Relaxed surfaces of WSeS (P-3m1)

Miller indices refer to the conventional cell with roughly a = 3.2 Å, c = 13.5 Å. A slab's termination, or an adsorbate's site, needn't be the most stable one. Unless it was free, the lattice is the bulk crystal's, which may come from another functional.

A (0001) slab (4 S, 4 Se and 4 W atoms), relaxed in r2SCAN+rVV10 with the first 6 atoms held:
12
Lattice="3.2336 0 0 -1.6168 2.8003 0 0 0 37.295" pbc="T T F"
Se 0 1.867 13.867
W 1.617 0.933 15.565
S 0 1.867 17.095
S 1.617 0.933 20.2
W 0 1.867 21.729
Se 1.617 0.933 23.428
S 1.617 0.933 7.37
W 0 1.867 8.9
Se 1.617 0.933 10.599
Se 0 1.867 26.696
W 1.617 0.933 28.395
S 0 1.867 29.925

A (0001) slab (4 S, 4 Se and 4 W atoms), relaxed in r2SCAN+rVV10 with the first 6 atoms held:
12
Lattice="3.2336 0 0 -1.6168 2.8003 0 0 0 37.1312" pbc="T T F"
S 1.617 0.933 13.703
W 0 1.867 15.233
Se 1.617 0.933 16.932
Se 0 1.867 20.2
W 1.617 0.933 21.898
S 0 1.867 23.428
Se 0 1.867 7.369
W 1.617 0.933 9.066
S 0 1.867 10.596
S 1.617 0.933 26.535
W 0 1.867 28.066
Se 1.617 0.933 29.762
